Relaxed structures from a DFT study of a vacancy of Si next to interstitial H in SiGe (F-43m); an ordered alloy

They can include metastable forms, forms that only their symmetry keeps from distorting, and reference structures, such as a clean host or a free molecule. Many lattices were held, and may come from another functional. Learned potentials proposed many of the starting structures, and made any amorphous part.

A supercell with the defect (32 Ge, 1 H and 31 Si atoms, charge +1), relaxed in r2SCAN:
64
Lattice="-0.0001 0 -11.0936 11.0935 0 0.0001 0 -11.0935 0" pbc="T T T"
Ge 5.549 -5.551 -11.091
Ge 2.783 -2.786 -11.082
Ge 8.324 -2.776 -11.091
Ge 5.559 -0.012 -11.081
Si 1.386 -9.707 -9.705
Si 6.934 -9.718 -9.706
Si 4.153 -6.937 -9.708
Si 9.707 -6.934 -9.712
Si 1.397 -4.161 -9.707
Si 6.935 -4.162 -9.705
Si 4.166 -1.394 -9.704
Si 9.71 -1.38 -9.709
Ge 5.535 -8.309 -8.313
Ge 11.09 -8.317 -8.333
Ge 2.78 -5.544 -8.323
Ge 8.317 -5.545 -8.323
Ge 5.549 -2.776 -8.316
Ge 11.081 -2.762 -8.314
Ge 2.777 -0.004 -8.328
Ge 8.317 -0.008 -8.323
Si 4.13 -9.729 -6.902
Si 9.698 -9.686 -6.943
Si 1.365 -6.923 -6.943
Si 6.928 -6.934 -6.933
Si 4.153 -4.159 -6.929
Si 9.707 -4.155 -6.934
Si 1.409 -1.358 -6.903
Si 6.931 -1.38 -6.93
Ge 11.07 -11.046 -5.571
Ge 2.722 -8.297 -5.569
Ge 8.307 -8.317 -5.551
Ge 5.534 -5.555 -5.559
Ge 11.09 -5.533 -5.55
Ge 8.326 -2.762 -5.559
Ge 2.779 -2.772 -5.531
Ge 5.545 -0.006 -5.531
Si 6.935 -9.707 -4.16
Si 9.697 -6.923 -4.182
Si 1.386 -4.161 -4.16
Si 4.131 -6.964 -4.137
Si 6.933 -4.161 -4.149
Si 4.178 -1.405 -4.146
Si 9.737 -1.358 -4.137
H 1.946 -10.266 -3.6
Ge 5.545 -8.336 -2.768
Ge 11.07 -8.295 -2.823
Ge 2.777 -5.538 -2.77
Ge 8.317 -5.544 -2.767
Ge 0.015 -2.772 -2.768
Ge 5.559 -2.786 -2.763
Ge 8.312 -0.004 -2.77
Ge 2.834 -0.06 -2.713
Si 4.179 -9.721 -1.368
Si 9.738 -9.73 -1.416
Si 1.411 -6.964 -1.415
Si 6.932 -6.937 -1.393
Si 4.167 -4.162 -1.38
Si 9.711 -4.158 -1.393
Si 1.401 -1.405 -1.368
Si 6.936 -1.394 -1.38
Ge 2.779 -8.336 -0.001
Ge 8.327 -8.309 -0.012
Ge 11.082 -5.555 -0.013
Ge 0.016 -0.006 -0.001

A supercell with the defect (32 Ge, 1 H and 31 Si atoms, charge +1), relaxed in HSE06:
64
Lattice="-0.0001 0 -11.0936 11.0935 0 0.0001 0 -11.0935 0" pbc="T T T"
Ge 5.55 -5.552 -11.09
Ge 2.786 -2.788 -11.079
Ge 8.326 -2.778 -11.09
Ge 5.561 -0.014 -11.079
Si 1.386 -9.707 -9.706
Si 6.934 -9.717 -9.706
Si 4.153 -6.937 -9.709
Si 9.705 -6.932 -9.716
Si 1.397 -4.161 -9.706
Si 6.934 -4.161 -9.706
Si 4.168 -1.395 -9.703
Si 9.71 -1.379 -9.709
Ge 5.533 -8.31 -8.312
Ge 11.088 -8.316 -8.337
Ge 2.781 -5.545 -8.323
Ge 8.317 -5.544 -8.323
Ge 5.55 -2.778 -8.314
Ge 11.083 -2.76 -8.312
Ge 2.778 -0.005 -8.33
Ge 8.317 -0.009 -8.323
Si 4.129 -9.734 -6.902
Si 9.691 -9.678 -6.949
Si 1.356 -6.917 -6.949
Si 6.924 -6.932 -6.936
Si 4.152 -4.158 -6.93
Si 9.704 -4.151 -6.936
Si 1.414 -1.356 -6.902
Si 6.931 -1.379 -6.93
Ge 11.063 -11.042 -5.578
Ge 2.719 -8.289 -5.576
Ge 8.303 -8.316 -5.552
Ge 5.532 -5.556 -5.557
Ge 11.089 -5.529 -5.551
Ge 8.328 -2.76 -5.557
Ge 2.781 -2.773 -5.529
Ge 5.546 -0.008 -5.529
Si 6.934 -9.706 -4.16
Si 9.69 -6.917 -4.19
Si 1.386 -4.16 -4.16
Si 4.129 -6.965 -4.133
Si 6.934 -4.161 -4.15
Si 4.183 -1.409 -4.144
Si 9.738 -1.356 -4.133
H 1.952 -10.273 -3.595
Ge 5.546 -8.338 -2.766
Ge 11.063 -8.288 -2.826
Ge 2.778 -5.537 -2.769
Ge 8.317 -5.544 -2.765
Ge 0.017 -2.773 -2.765
Ge 5.562 -2.788 -2.761
Ge 8.311 -0.005 -2.769
Ge 2.84 -0.067 -2.707
Si 4.182 -9.723 -1.364
Si 9.739 -9.734 -1.418
Si 1.415 -6.965 -1.417
Si 6.931 -6.937 -1.394
Si 4.168 -4.163 -1.379
Si 9.71 -4.158 -1.394
Si 1.403 -1.409 -1.364
Si 6.937 -1.394 -1.379
Ge 2.781 -8.338 -0.001
Ge 8.329 -8.31 -0.014
Ge 11.083 -5.557 -0.014
Ge 0.018 -0.008 -0.001

A supercell with the defect (32 Ge, 1 H and 31 Si atoms, charge +1), relaxed in PBEsol:
64
Lattice="-0.0001 0 -11.0936 11.0935 0 0.0001 0 -11.0935 0" pbc="T T T"
Ge 5.548 -5.551 -11.092
Ge 2.782 -2.782 -11.085
Ge 8.323 -2.776 -11.092
Ge 5.555 -0.01 -11.085
Si 1.386 -9.707 -9.703
Si 6.934 -9.721 -9.706
Si 4.154 -6.939 -9.708
Si 9.709 -6.936 -9.711
Si 1.401 -4.161 -9.706
Si 6.936 -4.163 -9.704
Si 4.167 -1.394 -9.705
Si 9.712 -1.381 -9.708
Ge 5.533 -8.31 -8.31
Ge 11.09 -8.318 -8.328
Ge 2.781 -5.548 -8.32
Ge 8.318 -5.546 -8.322
Ge 5.548 -2.776 -8.317
Ge 11.082 -2.761 -8.311
Ge 2.777 -0.005 -8.326
Ge 8.32 -0.009 -8.32
Si 4.123 -9.726 -6.894
Si 9.704 -9.694 -6.936
Si 1.371 -6.929 -6.937
Si 6.93 -6.936 -6.931
Si 4.154 -4.159 -6.928
Si 9.709 -4.157 -6.932
Si 1.405 -1.351 -6.896
Si 6.932 -1.381 -6.928
Ge 5.533 -5.558 -5.558
Ge 8.329 -2.761 -5.558
Ge 0.014 -11.003 -5.533
Ge 2.682 -8.33 -5.533
Ge 8.312 -8.318 -5.55
Ge 11.091 -5.538 -5.549
Ge 2.778 -2.771 -5.533
Ge 5.544 -0.004 -5.532
Si 6.937 -9.707 -4.16
Si 9.703 -6.93 -4.176
Si 1.386 -4.163 -4.16
Si 4.125 -6.97 -4.139
Si 6.934 -4.161 -4.146
Si 4.173 -1.4 -4.147
Si 9.745 -1.352 -4.141
H 1.915 -10.236 -3.632
Ge 0.014 -8.331 -2.865
Ge 5.544 -8.335 -2.769
Ge 2.778 -5.54 -2.769
Ge 8.32 -5.548 -2.766
Ge 0.014 -2.771 -2.769
Ge 5.555 -2.782 -2.765
Ge 8.314 -0.005 -2.769
Ge 2.814 -0.042 -2.732
Si 4.173 -9.72 -1.374
Si 9.746 -9.726 -1.424
Si 1.408 -6.971 -1.422
Si 6.933 -6.938 -1.392
Si 4.167 -4.161 -1.379
Si 9.712 -4.159 -1.393
Si 1.399 -1.399 -1.374
Si 6.935 -1.394 -1.38
Ge 2.778 -8.335 -0.002
Ge 8.33 -8.31 -0.014
Ge 11.082 -5.558 -0.014
Ge 0.015 -0.004 -0.003

A supercell with the defect (32 Ge, 1 H and 31 Si atoms, charge +1), relaxed in RPBE:
64
Lattice="-0.0001 0 -11.0936 11.0935 0 0.0001 0 -11.0935 0" pbc="T T T"
Ge 5.549 -5.552 -11.091
Ge 2.782 -2.785 -11.082
Ge 8.324 -2.777 -11.091
Ge 5.558 -0.01 -11.082
Si 1.386 -9.706 -9.704
Si 6.937 -9.719 -9.703
Si 4.153 -6.939 -9.708
Si 9.708 -6.935 -9.713
Si 1.398 -4.164 -9.704
Si 6.936 -4.162 -9.704
Si 4.167 -1.394 -9.703
Si 9.713 -1.38 -9.709
Ge 5.528 -8.311 -8.307
Ge 11.089 -8.316 -8.33
Ge 2.781 -5.55 -8.317
Ge 8.317 -5.545 -8.323
Ge 5.549 -2.777 -8.316
Ge 11.084 -2.756 -8.308
Ge 2.776 -0.004 -8.325
Ge 8.323 -0.009 -8.317
Si 4.114 -9.723 -6.888
Si 9.707 -9.691 -6.933
Si 1.369 -6.932 -6.934
Si 6.927 -6.935 -6.932
Si 4.153 -4.158 -6.927
Si 9.707 -4.154 -6.933
Si 6.931 -1.38 -6.928
Si 1.402 -1.342 -6.889
Ge 8.31 -8.316 -5.552
Ge 5.528 -5.56 -5.557
Ge 11.089 -5.536 -5.551
Ge 8.333 -2.756 -5.557
Ge 0.033 -10.972 -5.513
Ge 2.653 -8.349 -5.514
Ge 2.775 -2.769 -5.533
Ge 5.542 -0.002 -5.533
Si 6.937 -9.706 -4.161
Si 9.706 -6.933 -4.178
Si 1.386 -4.162 -4.161
Si 4.117 -6.976 -4.142
Si 6.937 -4.164 -4.148
Si 4.175 -1.402 -4.148
Si 9.751 -1.342 -4.145
H 1.924 -10.245 -3.623
Ge 0.034 -8.352 -2.897
Ge 5.542 -8.334 -2.771
Ge 8.323 -5.55 -2.765
Ge 2.777 -5.54 -2.77
Ge 0.013 -2.769 -2.772
Ge 5.558 -2.785 -2.765
Ge 8.315 -0.004 -2.77
Ge 2.819 -0.047 -2.728
Si 4.175 -9.719 -1.371
Si 9.753 -9.723 -1.433
Si 1.404 -6.978 -1.431
Si 6.932 -6.939 -1.393
Si 4.167 -4.163 -1.379
Si 9.713 -4.158 -1.393
Si 1.398 -1.402 -1.372
Si 6.937 -1.394 -1.379
Ge 2.775 -8.334 -0.005
Ge 8.334 -8.312 -0.019
Ge 11.084 -5.561 -0.019
Ge 0.014 -0.002 -0.005
